Relaxed structures from a DFT study of an O vacancy near the interface of amorphous SiO2 on amorphous InGaZnO4

They can include metastable forms and reference structures, such as a clean host or a free molecule. Learned potentials proposed many of the starting structures, and made any amorphous part.

A periodic cell (Ga20In20O149Si35Zn20), relaxed in r2SCAN:
244
Lattice="11 0 0 0 11 0 0 0 26.3236" pbc="T T T"
O 4.809 10.292 0.009
Si 9.347 10.088 0.102
O 7.657 9.966 0.193
O 6.759 1.889 0.415
O 9.796 0.552 0.47
O 1.584 7.473 0.514
Zn 8.867 2.149 0.633
O 4.683 3.736 0.56
Zn 0.476 5.782 0.595
Ga 6.31 0.153 0.738
O 2.199 2.516 0.735
O 2.166 10.445 0.816
In 5.432 5.784 0.911
O 9.568 6.018 0.995
O 6.675 7.453 1.133
O 10.04 9.019 1.14
In 8.658 7.575 1.894
Ga 0.939 8.709 1.909
Zn 3.009 3.886 1.994
In 1.907 1.01 2.202
O 9.039 3.244 2.204
O 1.068 4.734 2.21
O 6.054 10.777 2.495
O 4.313 5.404 2.665
Zn 4.624 9.379 2.734
O 2.72 8.456 2.844
Ga 10.688 3.62 2.878
O 10.964 7.478 3.091
O 0.744 10.248 3.13
O 5.996 2.84 3.175
O 0.443 2.014 3.32
O 3.515 10.932 3.349
O 3.134 2.543 3.46
Zn 7.856 2.494 3.496
O 8.172 8.554 3.663
Ga 5.551 4.51 3.795
Zn 3.67 6.984 3.751
O 7.012 5.625 3.919
Zn 0.801 5.909 3.921
Zn 7.407 10.29 3.874
In 5.034 1.208 4.029
O 8.553 0.83 4.247
Ga 2.244 9.847 4.165
O 5.139 8.212 4.277
O 10.36 4.533 4.515
In 10.64 0.616 4.663
In 9.958 8.177 4.798
O 2.421 6.138 4.945
Zn 6.837 7.409 4.873
Ga 2.554 2.218 5.192
O 6.161 10.882 5.288
O 1.745 0.566 5.405
In 8.391 4.944 5.395
O 4.758 4.581 5.458
O 7.285 3.15 5.585
O 2.65 9.014 5.718
O 10.571 9.844 5.769
O 4.254 1.894 5.935
O 8.581 6.967 5.851
Zn 5.032 9.315 5.994
O 0.189 6.997 6.114
O 10.11 1.865 6.321
O 1.859 3.567 6.297
Zn 10.861 3.663 6.344
Ga 3.155 4.988 6.304
In 7.923 1.239 6.373
Ga 1.892 7.532 6.524
Ga 5.63 3.51 6.748
O 6.206 7.947 6.969
O 9.443 4.779 7.296
In 1.991 10.493 7.268
O 3.018 6.4 7.46
Ga 10.005 6.621 7.524
O 8.164 10.503 7.489
O 6.133 1.827 7.621
Zn 10.034 9.823 7.646
O 4.234 10.154 7.588
Ga 4.495 0.976 7.689
O 6.587 4.918 7.657
O 3.999 3.912 7.919
Ga 7.51 8.83 7.917
O 2.728 1.279 8.217
O 1.549 8.621 8.178
O 9.211 8.118 8.292
Zn 10.357 1.667 8.354
Zn 5.63 6.608 8.367
O 8.488 2.232 8.464
Ga 2.379 3.052 8.466
O 0.308 10.997 8.476
Ga 7.949 4.038 8.613
O 0.541 3.259 8.787
O 0.354 6.146 8.8
Ga 6.819 1.471 9.414
In 2.255 6.984 9.416
O 4.328 7.642 9.506
O 6.833 9.089 9.628
O 5.019 0.726 9.698
Ga 10.75 4.681 9.703
In 4.752 9.622 9.761
O 6.612 3.303 9.928
Zn 4.823 4.114 9.873
O 8.914 4.944 9.928
Zn 0.893 9.675 10.004
O 3.103 3.062 10.267
O 6.226 6.077 10.431
O 3.422 5.582 10.604
O 2.824 10.133 10.747
O 7.652 0.704 10.866
O 10.278 10.364 10.87
In 3.111 1.145 10.981
In 8.338 9.63 10.953
O 1.334 8.027 11.103
Ga 7.884 5.868 11.223
Ga 4.737 6.745 11.323
O 9.721 2.572 11.449
O 0.461 5.005 11.388
Zn 2.299 4.287 11.542
O 8.89 7.337 11.696
Ga 10.527 0.942 11.828
In 7.685 2.661 11.828
O 1.231 1.628 11.963
O 4.754 8.515 12.046
O 5.656 2.559 12.342
In 0.086 6.949 12.39
O 7.589 4.658 12.59
Zn 10.428 3.928 12.674
In 2.672 8.951 12.717
O 7.549 9.495 12.878
O 3.559 1.157 13.062
O 4.543 5.757 13.089
O 9.893 0.105 13.422
O 2.149 6.891 13.402
Si 5.067 1.582 13.532
O 2.423 4.198 13.473
Ga 5.733 9.237 13.538
O 5.897 0.182 13.63
Zn 8.448 7.898 13.632
O 10.076 5.607 13.709
O 10.338 8.431 13.721
O 1.335 10.175 13.731
Zn 7.875 0.229 13.789
In 5.945 4.266 13.915
Si 3.087 5.652 13.903
In 1.843 2.08 13.98
O 8.178 2.133 14.04
Si 10.804 9.927 14.138
O 10.807 2.776 14.178
O 4.045 9.263 14.48
O 6.627 7.868 14.558
O 5.077 2.575 14.782
Si 9.415 2.602 15.009
Si 9.65 5.512 15.275
O 3.395 5.672 15.49
O 8.993 4.067 15.577
O 6.3 5.349 15.566
O 8.564 6.702 15.63
O 10.386 10.085 15.711
Si 6.876 6.805 15.802
O 2.077 1.949 15.951
O 10.997 5.664 16.145
Si 4.067 9.694 16.058
O 9.705 1.603 16.245
O 5.367 10.64 16.238
O 7.892 10.807 16.388
Si 9.497 0.05 16.645
O 2.74 10.453 16.555
Si 3.595 5.15 17.016
O 4.356 8.428 17.003
Si 2.451 0.96 17.135
O 4.332 3.736 17.063
Si 6.513 0.234 17.186
O 6.298 1.827 17.338
Si 0.552 5.496 17.64
Si 5.462 7.419 17.64
O 2.099 5.03 17.655
Si 4.934 2.524 17.909
O 4.533 6.115 17.931
O 3.775 1.397 17.986
O 1.245 0.905 18.214
O 9.882 10.765 18.18
O 0.442 6.968 18.312
O 10.618 4.471 18.484
O 6.531 10.588 18.669
O 6.074 8.041 19.038
Si 10.904 0.68 19.056
O 10.062 2.034 19.332
O 5.346 3.054 19.392
O 2.571 7.986 19.536
Si 1.103 7.329 19.724
Si 5.982 9.521 19.747
Si 10.375 3.54 19.781
O 4.414 9.768 20.087
O 3.167 4.069 20.438
O 0.173 8.38 20.519
O 0.284 10.998 20.462
O 1.269 5.983 20.591
O 0.71 3.452 20.684
Si 4.741 3.821 20.657
O 9.168 4.12 20.72
Si 3.375 8.726 20.733
O 5.387 5.296 20.864
Si 1.79 4.553 21.1
O 6.74 9.696 21.163
Si 0.677 9.7 21.321
O 4.118 7.588 21.632
O 2.275 9.555 21.593
O 4.977 2.959 22.007
Si 5.086 6.359 22.044
Si 8.856 3.952 22.299
O 6.534 6.94 22.425
O 7.561 3.029 22.534
O 1.945 4.691 22.697
O 10.947 9.774 22.745
Si 6.825 10.316 22.682
O 6.143 0.785 22.78
O 8.979 8.009 22.846
O 8.419 10.571 22.939
Si 6.137 2.38 22.968
O 10.187 3.395 23.026
O 8.579 5.39 23.059
Si 7.906 6.878 23.234
O 4.409 5.545 23.302
Si 9.507 9.466 23.373
O 6.207 9.341 23.793
Si 2.958 5.055 23.886
O 5.793 2.795 24.504
Si 10.609 3.421 24.596
O 2.403 6.353 24.7
O 0.786 2.341 24.83
O 3.012 3.703 24.794
O 7.629 6.937 24.84
O 9.702 9.48 24.967
O 3.039 0.929 25.127
O 2.862 9.086 25.074
O 10.945 4.917 25.179
Si 2.294 2.373 25.439
O 9.181 3.15 25.355
In 8.739 5.255 25.628
In 6.224 8.46 25.623
Si 2.784 7.572 25.702
Si 3.198 10.477 25.89
Si 5.974 3.187 26.067
O 6.892 4.541 26.245
O 4.34 7.276 26.175

A periodic cell (Ga20In20O149Si35Zn20, charge +1, net moment 1 μB), relaxed in r2SCAN:
244
Lattice="11 0 0 0 11 0 0 0 26.3236" pbc="T T T"
O 4.8 10.284 0.029
Si 9.347 10.083 0.105
O 7.655 9.964 0.188
O 6.759 1.888 0.427
O 9.797 0.547 0.469
O 1.579 7.473 0.515
Zn 8.87 2.143 0.633
O 4.676 3.73 0.571
Zn 0.474 5.783 0.594
Ga 6.309 0.151 0.74
O 2.189 2.513 0.738
O 2.151 10.436 0.819
In 5.428 5.781 0.912
O 9.567 6.016 1.002
O 6.667 7.452 1.148
O 10.034 9.018 1.149
In 8.653 7.572 1.901
Ga 0.934 8.717 1.903
Zn 3.013 3.885 1.988
In 1.9 1.009 2.2
O 9.05 3.248 2.199
O 1.074 4.74 2.212
O 6.055 10.782 2.499
O 4.316 5.409 2.67
Zn 4.619 9.385 2.716
O 2.717 8.46 2.841
Ga 10.694 3.628 2.878
O 10.966 7.483 3.092
O 0.738 10.253 3.135
O 6.005 2.852 3.182
O 0.455 2.028 3.335
O 3.512 10.938 3.345
O 3.144 2.548 3.456
Zn 7.861 2.497 3.481
Zn 3.673 6.99 3.743
O 8.172 8.557 3.672
Ga 5.558 4.522 3.796
O 7.021 5.638 3.923
Zn 0.811 5.918 3.908
Zn 7.407 10.296 3.872
In 5.032 1.217 4.019
O 8.552 0.839 4.245
Ga 2.244 9.847 4.157
O 5.137 8.226 4.268
O 10.366 4.543 4.52
In 10.639 0.625 4.662
In 9.965 8.187 4.795
O 2.423 6.153 4.948
Zn 6.837 7.418 4.868
Ga 2.55 2.227 5.179
O 6.165 10.9 5.29
O 1.742 0.578 5.406
In 8.402 4.955 5.39
O 4.765 4.599 5.46
O 7.287 3.17 5.6
O 2.648 9.026 5.718
O 10.563 9.856 5.773
O 4.25 1.905 5.929
O 8.591 6.977 5.869
Zn 5.027 9.328 5.971
O 0.193 7.016 6.122
O 10.1 1.877 6.321
O 1.863 3.572 6.302
Zn 10.861 3.671 6.34
Ga 3.158 4.996 6.296
In 7.913 1.247 6.364
Ga 1.899 7.539 6.517
Ga 5.639 3.527 6.744
O 6.2 7.955 6.95
O 9.44 4.79 7.314
In 1.983 10.507 7.257
O 3.02 6.405 7.46
Ga 9.994 6.644 7.517
O 8.152 10.526 7.51
O 6.13 1.847 7.626
Zn 10.022 9.845 7.642
O 4.239 10.168 7.574
Ga 4.496 0.992 7.665
O 6.581 4.933 7.678
O 4.001 3.92 7.916
Ga 7.505 8.839 7.891
O 2.735 1.279 8.231
O 1.568 8.636 8.188
Zn 10.353 1.68 8.343
Zn 5.626 6.617 8.345
O 9.204 8.139 8.304
Ga 2.378 3.057 8.445
O 0.304 0.009 8.475
O 8.485 2.242 8.479
Ga 7.957 4.052 8.609
O 0.544 3.268 8.779
O 0.342 6.174 8.808
Ga 6.821 1.486 9.416
In 2.261 6.979 9.407
O 4.335 7.643 9.502
O 6.817 9.091 9.605
O 5.027 0.731 9.701
Ga 10.753 4.691 9.685
In 4.739 9.633 9.707
Zn 4.825 4.122 9.844
O 6.615 3.318 9.941
O 8.917 4.92 9.962
Zn 0.898 9.666 9.97
O 3.108 3.068 10.254
O 6.246 6.098 10.443
O 3.44 5.591 10.613
O 2.827 10.134 10.737
O 7.656 0.724 10.884
In 3.122 1.147 10.948
In 8.333 9.66 10.877
O 10.286 10.343 10.867
O 1.347 8.027 11.102
Ga 7.892 5.875 11.23
Ga 4.749 6.762 11.305
O 0.489 5.001 11.367
O 9.739 2.562 11.454
Zn 2.322 4.283 11.532
O 8.925 7.328 11.695
Ga 10.537 0.925 11.808
In 7.707 2.712 11.811
O 1.24 1.613 11.958
O 4.744 8.513 12.053
O 5.682 2.571 12.353
In 0.103 6.934 12.367
O 7.569 4.701 12.635
Zn 10.522 3.885 12.654
In 2.659 8.956 12.683
O 7.52 9.492 12.813
O 3.584 1.156 13.043
O 4.547 5.767 13.122
O 9.901 0.088 13.412
O 2.149 6.891 13.414
Si 5.08 1.593 13.527
O 2.425 4.186 13.465
Ga 5.715 9.286 13.495
Zn 8.497 7.978 13.552
O 5.915 0.196 13.665
Zn 7.895 0.246 13.687
O 10.131 5.57 13.687
O 10.377 8.424 13.728
O 1.356 10.194 13.744
In 5.914 4.267 13.9
Si 3.074 5.642 13.902
In 1.856 2.035 13.971
O 8.189 2.134 14.013
Si 10.825 9.929 14.143
O 10.828 2.757 14.191
O 4.044 9.289 14.461
O 6.645 7.96 14.609
O 5.08 2.584 14.784
Si 9.42 2.583 14.992
Si 9.701 5.469 15.238
O 3.365 5.633 15.503
O 8.994 4.056 15.555
O 6.244 5.394 15.609
O 8.6 6.675 15.571
Si 6.962 6.778 15.646
O 10.4 10.083 15.714
O 2.125 1.95 15.944
Si 4.045 9.704 16.03
O 9.686 1.592 16.239
O 0.005 5.651 16.151
O 5.378 10.566 16.292
O 7.902 10.766 16.414
Si 9.502 0.04 16.648
O 2.737 10.45 16.569
O 4.269 8.361 16.927
Si 3.536 5.051 17
Si 2.454 0.967 17.145
O 4.367 3.7 17.06
Si 6.533 0.196 17.206
O 6.301 1.785 17.354
O 2.061 4.902 17.652
Si 0.542 5.468 17.652
Si 5.198 7.42 17.797
Si 4.947 2.492 17.936
O 3.777 1.38 18.011
O 4.44 6.041 17.97
O 1.237 0.928 18.206
O 9.892 10.764 18.183
O 0.538 6.96 18.284
O 10.56 4.508 18.506
O 6.558 10.553 18.694
Si 10.902 0.693 19.059
O 5.969 8.038 19.065
O 10.053 2.043 19.325
O 5.36 3.053 19.403
O 2.633 8.005 19.546
Si 1.161 7.332 19.712
Si 10.34 3.55 19.794
Si 5.971 9.551 19.799
O 4.41 9.811 20.131
O 3.151 4.002 20.432
O 0.289 0.007 20.459
O 0.211 8.381 20.483
O 1.334 5.987 20.573
O 0.682 3.475 20.682
Si 4.73 3.809 20.669
O 9.133 4.111 20.736
Si 3.381 8.753 20.783
O 5.325 5.312 20.855
Si 1.795 4.54 21.1
O 6.751 9.669 21.192
Si 0.668 9.703 21.316
O 2.264 9.568 21.615
O 4.135 7.618 21.668
O 4.983 2.962 22.019
Si 5.075 6.358 22.065
Si 8.847 3.94 22.322
O 6.538 6.913 22.418
O 7.558 3.011 22.561
O 1.95 4.687 22.692
O 10.923 9.759 22.727
Si 6.817 10.308 22.716
O 6.128 0.773 22.778
O 8.966 8.001 22.851
Si 6.131 2.368 22.987
O 10.188 3.387 23.028
O 8.406 10.564 22.973
O 8.576 5.378 23.081
Si 7.9 6.865 23.249
O 4.403 5.541 23.316
Si 9.498 9.452 23.386
O 6.183 9.326 23.806
Si 2.948 5.05 23.896
O 5.776 2.774 24.52
Si 10.607 3.413 24.601
O 2.393 6.351 24.7
O 0.782 2.33 24.83
O 3.004 3.697 24.799
O 7.616 6.931 24.851
O 9.713 9.465 24.975
O 3.038 0.923 25.135
O 2.86 9.083 25.075
O 10.944 4.908 25.185
Si 2.288 2.365 25.443
O 9.175 3.144 25.354
In 8.735 5.246 25.64
In 6.213 8.454 25.642
Si 2.778 7.569 25.704
Si 3.191 10.47 25.897
Si 5.967 3.179 26.079
O 6.882 4.536 26.244
O 4.333 7.269 26.177

A periodic cell (Ga20In20O149Si35Zn20, charge +2), relaxed in HSE06:
244
Lattice="11 0 0 0 11 0 0 0 26.3236" pbc="T T T"
Si 9.352 10.031 0.081
O 7.666 9.929 0.199
O 9.821 0.507 0.319
O 6.787 1.86 0.364
Zn 8.918 2.107 0.525
O 4.719 3.702 0.522
O 1.605 7.489 0.529
Zn 0.483 5.804 0.611
Ga 6.322 0.135 0.727
O 2.228 2.499 0.759
O 2.251 10.462 0.835
In 5.439 5.737 0.888
O 9.575 6.033 0.997
O 6.699 7.388 1.088
O 10.044 9.022 1.165
In 8.648 7.584 1.868
Ga 0.955 8.703 1.94
Zn 3.006 3.881 2.025
O 9.105 3.199 2.11
In 1.936 0.996 2.223
O 1.073 4.724 2.21
O 6.04 10.789 2.485
O 4.341 5.385 2.655
Zn 4.605 9.405 2.773
Ga 10.713 3.591 2.86
O 2.731 8.467 2.867
O 10.985 7.469 3.093
O 0.77 10.26 3.111
O 6.018 2.835 3.217
O 0.467 2 3.338
Zn 7.875 2.463 3.344
O 3.512 10.948 3.418
O 3.145 2.547 3.49
O 8.168 8.569 3.623
Zn 3.683 6.983 3.745
Ga 5.567 4.51 3.811
O 7.033 5.608 3.885
Zn 0.803 5.892 3.915
Zn 7.42 10.319 3.851
In 5.031 1.227 4.053
O 8.552 0.875 4.221
Ga 2.224 9.852 4.191
O 5.149 8.222 4.294
O 10.363 4.493 4.505
In 10.623 0.647 4.684
Zn 6.852 7.407 4.81
In 9.937 8.151 4.76
O 2.427 6.133 4.931
Ga 2.546 2.208 5.208
In 8.43 4.945 5.338
O 6.194 10.933 5.293
O 1.709 0.582 5.457
O 4.786 4.624 5.481
O 7.275 3.227 5.669
O 2.645 9.023 5.731
O 10.553 9.832 5.666
O 8.562 6.953 5.797
O 4.241 1.898 5.947
Zn 5.06 9.34 6
O 0.167 6.982 6.088
In 7.852 1.277 6.343
O 10.026 1.888 6.347
O 1.856 3.569 6.318
Ga 3.158 5.006 6.294
Zn 10.842 3.659 6.368
Ga 1.863 7.539 6.496
Ga 5.67 3.59 6.783
O 6.254 8.031 7
O 9.408 4.818 7.317
In 2.03 10.502 7.301
O 2.959 6.404 7.449
O 8.226 10.579 7.448
Ga 10.018 6.645 7.526
Zn 10.067 9.828 7.53
O 4.242 10.231 7.564
Ga 4.51 1.053 7.687
O 6.132 1.942 7.689
O 6.541 4.921 7.849
O 3.972 3.929 7.9
Ga 7.549 8.939 7.913
O 1.492 8.625 8.124
O 9.218 8.153 8.24
O 2.728 1.317 8.272
O 0.287 0.012 8.425
Zn 10.283 1.658 8.359
Ga 2.336 3.102 8.409
Zn 5.737 6.715 8.391
O 8.44 2.297 8.636
Ga 8.018 4.109 8.642
O 0.502 3.27 8.768
O 0.353 6.189 8.821
In 2.286 7.051 9.379
O 4.345 7.73 9.447
Ga 6.764 1.654 9.553
O 6.864 9.302 9.605
O 5.015 0.8 9.676
Ga 10.816 4.711 9.722
In 4.749 9.709 9.71
Zn 4.785 4.182 9.765
Zn 0.757 9.669 9.923
O 8.971 4.941 10.01
O 6.539 3.421 10.216
O 3.048 3.112 10.254
O 6.396 6.397 10.39
O 2.68 10.147 10.443
O 3.557 5.644 10.533
In 2.975 1.142 10.712
In 8.258 9.953 10.934
O 10.217 10.531 10.855
O 7.484 0.916 11.11
Ga 8.006 6.065 11.146
O 1.354 8.081 11.077
Ga 4.819 6.894 11.234
O 0.648 4.979 11.359
O 9.644 2.623 11.623
Zn 2.506 4.391 11.591
O 9.151 7.354 11.697
Ga 10.501 1.013 11.93
O 4.737 8.719 11.899
O 1.29 1.55 12.086
In 7.582 2.877 12.094
In 0.196 6.942 12.369
O 3.807 0.351 12.484
In 2.708 9.209 12.517
Zn 10.795 3.781 12.667
O 7.516 5.084 12.716
O 5.593 2.472 12.883
O 7.571 9.563 12.864
O 4.59 6.175 13
Si 4.854 1.104 13.435
O 2.15 7.166 13.435
Ga 5.752 9.093 13.448
O 9.905 0.045 13.487
O 2.832 4.45 13.53
Zn 8.592 8.025 13.506
O 10.565 5.418 13.718
Zn 7.858 0.272 13.796
Si 3.222 6.053 13.845
O 10.479 8.409 13.789
O 6.632 7.447 13.851
O 1.369 10.281 13.874
O 5.908 0.02 13.977
O 8.219 2.141 14.096
Si 7.042 5.892 14.111
In 1.763 1.443 14.177
O 10.902 2.538 14.161
Si 10.818 9.907 14.234
In 4.714 3.746 14.38
O 4.121 9.111 14.522
O 3.886 1.822 14.565
O 8.455 6.33 14.908
Si 9.525 2.503 15.015
O 6.214 4.888 15.012
Si 9.79 5.43 15.122
O 3.542 5.908 15.47
O 9.286 3.986 15.599
O 10.369 10.03 15.801
Si 3.994 9.601 16.055
O 1.643 1.904 16.154
O 9.675 1.524 16.282
O 10.737 6.031 16.27
O 2.805 10.62 16.396
O 5.391 10.222 16.544
O 7.865 10.753 16.508
Si 9.467 10.998 16.724
O 4.358 3.81 16.793
Si 3.459 5.189 16.913
O 3.751 8.352 17.068
Si 2.34 0.961 17.209
O 6.099 1.728 17.168
Si 6.473 0.139 17.258
O 1.934 4.826 17.285
Si 0.512 5.557 17.576
Si 4.866 2.587 17.808
O 3.632 1.588 17.988
O 4.104 6.087 18.121
O 0.904 6.982 18.266
O 9.851 10.753 18.264
O 1.345 0.559 18.419
Si 4.212 7.662 18.407
O 10.586 4.654 18.537
O 6.536 10.705 18.824
Si 10.91 0.625 19.129
O 5.553 8.222 19.116
O 10.243 2.09 19.227
O 5.344 3.263 19.193
O 2.963 8.066 19.589
Si 10.383 3.598 19.75
Si 1.4 7.31 19.726
Si 5.93 9.665 19.878
O 0.448 8.362 20.437
O 4.441 10.072 20.421
O 3.171 3.769 20.504
Si 4.772 3.833 20.595
O 1.729 6.014 20.564
O 0.122 10.976 20.593
O 0.687 3.606 20.675
O 9.139 4.032 20.697
O 5.121 5.41 20.806
Si 3.51 8.927 21.028
Si 1.899 4.503 21.136
O 6.816 9.615 21.202
Si 0.659 9.686 21.368
O 2.256 9.639 21.674
O 4.165 7.72 21.844
O 5.257 2.975 21.856
Si 5.054 6.366 22.109
Si 8.933 3.881 22.301
O 6.553 6.829 22.369
O 7.736 2.861 22.593
O 1.983 4.694 22.715
Si 6.876 10.266 22.726
O 6.18 0.729 22.77
O 8.959 7.925 22.793
O 10.949 9.579 22.776
Si 6.258 2.327 22.948
O 10.308 3.418 22.996
O 8.587 5.315 23.01
O 8.465 10.501 22.982
Si 7.911 6.783 23.21
O 4.414 5.529 23.342
Si 9.495 9.337 23.402
O 6.229 9.273 23.79
Si 2.958 5.059 23.939
O 5.828 2.784 24.445
Si 10.661 3.445 24.585
O 2.408 6.374 24.705
O 3.017 3.708 24.824
O 7.628 6.864 24.801
O 0.812 2.35 24.854
O 9.672 9.305 24.987
O 3.062 0.934 25.121
O 2.879 9.093 25.076
O 10.97 4.932 25.186
O 9.212 3.171 25.29
Si 2.315 2.365 25.468
In 6.239 8.421 25.631
In 8.759 5.237 25.657
Si 2.799 7.586 25.719
Si 3.238 10.484 25.887
Si 6.005 3.161 26.023
O 6.913 4.512 26.216
O 4.351 7.259 26.174
O 4.852 10.286 26.279

A periodic cell (Ga20In20O149Si35Zn20, charge +1, net moment 1 μB), relaxed in HSE06:
244
Lattice="11 0 0 0 11 0 0 0 26.3236" pbc="T T T"
Si 9.343 10.076 0.08
O 7.655 9.958 0.179
O 9.791 0.541 0.416
O 6.754 1.89 0.425
O 1.582 7.49 0.515
Zn 8.876 2.141 0.587
O 4.682 3.739 0.553
Zn 0.457 5.803 0.588
Ga 6.304 0.148 0.718
O 2.196 2.508 0.723
O 2.211 10.464 0.817
In 5.414 5.781 0.894
O 9.549 6.041 0.989
O 6.67 7.435 1.098
O 10.029 9.025 1.135
In 8.633 7.601 1.857
Ga 0.934 8.708 1.917
Zn 3.004 3.878 1.982
In 1.91 1.009 2.193
O 9.059 3.228 2.17
O 1.055 4.735 2.199
O 6.032 10.774 2.472
O 4.32 5.407 2.659
Zn 4.597 9.392 2.744
Ga 10.69 3.613 2.866
O 2.711 8.464 2.854
O 10.97 7.486 3.093
O 0.745 10.259 3.104
O 5.986 2.838 3.205
O 0.443 2.01 3.311
O 3.12 2.538 3.447
Zn 7.849 2.496 3.436
O 3.5 10.94 3.375
O 8.164 8.561 3.63
Zn 3.657 6.985 3.749
Ga 5.537 4.51 3.8
Zn 7.403 10.308 3.844
O 7.003 5.609 3.919
Zn 0.8 5.906 3.897
In 5.02 1.209 4.024
O 8.538 0.856 4.232
Ga 2.219 9.854 4.165
O 5.128 8.217 4.278
O 10.348 4.529 4.503
In 10.618 0.631 4.644
Zn 6.834 7.406 4.821
In 9.939 8.167 4.772
O 2.405 6.148 4.951
Ga 2.529 2.209 5.17
O 6.163 10.902 5.27
O 1.706 0.569 5.403
In 8.4 4.956 5.371
O 4.74 4.586 5.463
O 7.277 3.19 5.618
O 2.602 9.026 5.724
O 10.519 9.852 5.707
O 8.565 6.971 5.818
O 4.222 1.883 5.907
Zn 5.05 9.329 5.978
O 0.167 7.029 6.124
In 7.899 1.266 6.348
O 10.079 1.873 6.308
O 1.844 3.562 6.277
Zn 10.844 3.667 6.33
Ga 3.13 4.983 6.299
Ga 1.876 7.533 6.521
Ga 5.637 3.549 6.749
O 6.206 7.976 6.979
O 9.423 4.809 7.3
In 1.968 10.501 7.255
O 2.967 6.385 7.466
Ga 9.995 6.643 7.524
O 8.153 10.544 7.474
Ga 4.467 1.004 7.639
O 6.099 1.859 7.611
Zn 10.014 9.844 7.58
O 4.227 10.178 7.561
O 6.557 4.936 7.702
O 3.966 3.898 7.909
Ga 7.508 8.873 7.891
O 2.709 1.272 8.196
O 1.569 8.639 8.199
Zn 10.329 1.672 8.331
O 9.194 8.146 8.263
Zn 5.672 6.648 8.384
O 8.456 2.256 8.461
Ga 2.354 3.035 8.451
O 0.281 10.992 8.455
Ga 7.948 4.059 8.601
O 0.525 3.27 8.77
O 0.332 6.179 8.822
Ga 6.773 1.525 9.398
In 2.261 6.987 9.408
O 4.327 7.661 9.514
O 6.815 9.153 9.598
O 4.996 0.743 9.688
Ga 10.753 4.693 9.691
In 4.717 9.651 9.671
Zn 4.787 4.1 9.821
O 6.592 3.339 9.943
O 8.918 4.896 9.96
Zn 0.878 9.661 9.979
O 3.074 3.043 10.258
O 6.283 6.168 10.445
O 3.465 5.585 10.598
O 7.626 0.774 10.847
O 2.835 10.139 10.751
In 8.303 9.767 10.866
O 10.27 10.374 10.879
In 3.131 1.141 10.996
O 1.35 8.014 11.112
Ga 7.911 5.866 11.229
Ga 4.763 6.767 11.299
O 0.485 4.992 11.376
O 9.745 2.538 11.498
Zn 2.327 4.3 11.529
O 8.966 7.284 11.708
In 7.715 2.706 11.807
Ga 10.561 0.919 11.871
O 1.262 1.59 12.015
O 4.74 8.496 12.08
O 5.708 2.56 12.364
In 0.103 6.924 12.381
O 7.571 4.682 12.618
Zn 10.512 3.887 12.676
In 2.67 8.928 12.685
O 7.523 9.518 12.791
O 3.609 1.183 13.071
O 4.56 5.752 13.115
O 2.168 6.876 13.412
O 9.922 0.056 13.452
Si 5.112 1.598 13.545
O 2.448 4.186 13.464
Zn 8.504 7.995 13.504
Ga 5.732 9.284 13.494
O 5.932 0.197 13.688
O 10.136 5.563 13.717
Zn 7.913 0.235 13.774
O 10.378 8.399 13.752
O 1.371 10.127 13.757
In 5.936 4.275 13.895
Si 3.098 5.637 13.904
In 1.891 2.079 13.999
O 8.23 2.126 14.032
O 10.857 2.756 14.209
Si 10.846 9.892 14.171
O 4.081 9.287 14.474
O 6.724 7.96 14.602
O 5.128 2.6 14.789
Si 9.455 2.574 15.012
Si 9.727 5.458 15.272
O 3.389 5.622 15.502
O 9.032 4.039 15.587
O 6.263 5.416 15.584
Si 7.011 6.779 15.649
O 8.634 6.646 15.655
O 10.423 10.055 15.741
O 2.144 1.918 15.96
Si 4.085 9.698 16.039
O 9.732 1.573 16.247
O 0.047 5.636 16.159
O 5.409 10.569 16.307
O 7.928 10.782 16.417
O 2.778 10.432 16.588
Si 9.533 0.028 16.662
O 4.328 8.352 16.92
Si 3.569 5.056 17.002
O 4.38 3.696 17.069
Si 6.56 0.202 17.219
Si 2.48 0.943 17.16
O 6.317 1.786 17.374
O 2.099 4.929 17.663
Si 0.574 5.471 17.661
Si 5.253 7.413 17.787
Si 4.961 2.49 17.947
O 3.797 1.375 18.021
O 4.492 6.04 17.956
O 1.268 0.886 18.221
O 9.91 10.755 18.197
O 0.545 6.962 18.289
O 10.599 4.502 18.507
O 6.593 10.55 18.698
O 6.021 8.036 19.05
Si 10.928 0.677 19.068
O 10.094 2.037 19.315
O 5.364 3.051 19.412
O 2.641 8.009 19.54
Si 1.176 7.332 19.713
Si 10.363 3.543 19.788
Si 6.001 9.542 19.792
O 4.439 9.791 20.114
O 3.156 3.979 20.462
O 0.233 8.375 20.494
O 0.298 10.998 20.474
O 1.362 5.983 20.559
O 0.688 3.48 20.695
Si 4.735 3.798 20.681
O 9.138 4.089 20.71
Si 3.398 8.752 20.771
O 5.321 5.301 20.86
Si 1.802 4.541 21.108
O 6.772 9.673 21.184
Si 0.691 9.695 21.322
O 2.288 9.574 21.604
O 4.14 7.614 21.655
O 5.004 2.948 22.022
Si 5.074 6.356 22.059
Si 8.854 3.938 22.296
O 6.535 6.911 22.407
O 7.574 3.003 22.548
O 1.943 4.713 22.696
O 10.949 9.737 22.735
Si 6.848 10.307 22.704
O 6.158 0.768 22.785
O 8.971 7.995 22.824
O 8.438 10.559 22.948
Si 6.155 2.361 22.985
O 10.194 3.4 23.012
O 8.577 5.381 23.028
Si 7.907 6.859 23.218
O 4.394 5.553 23.311
Si 9.512 9.437 23.369
O 6.225 9.319 23.79
Si 2.944 5.066 23.897
O 5.803 2.776 24.514
Si 10.602 3.442 24.583
O 2.395 6.363 24.708
O 0.773 2.362 24.829
O 2.998 3.71 24.792
O 7.628 6.917 24.818
O 9.7 9.438 24.959
O 3.022 0.936 25.101
O 2.855 9.095 25.067
O 10.923 4.934 25.171
O 9.171 3.174 25.331
Si 2.282 2.376 25.43
In 8.726 5.258 25.639
In 6.222 8.448 25.613
Si 2.778 7.587 25.702
Si 3.205 10.491 25.869
Si 5.975 3.185 26.072
O 6.882 4.542 26.245
O 4.331 7.282 26.171
O 4.82 10.306 26.28
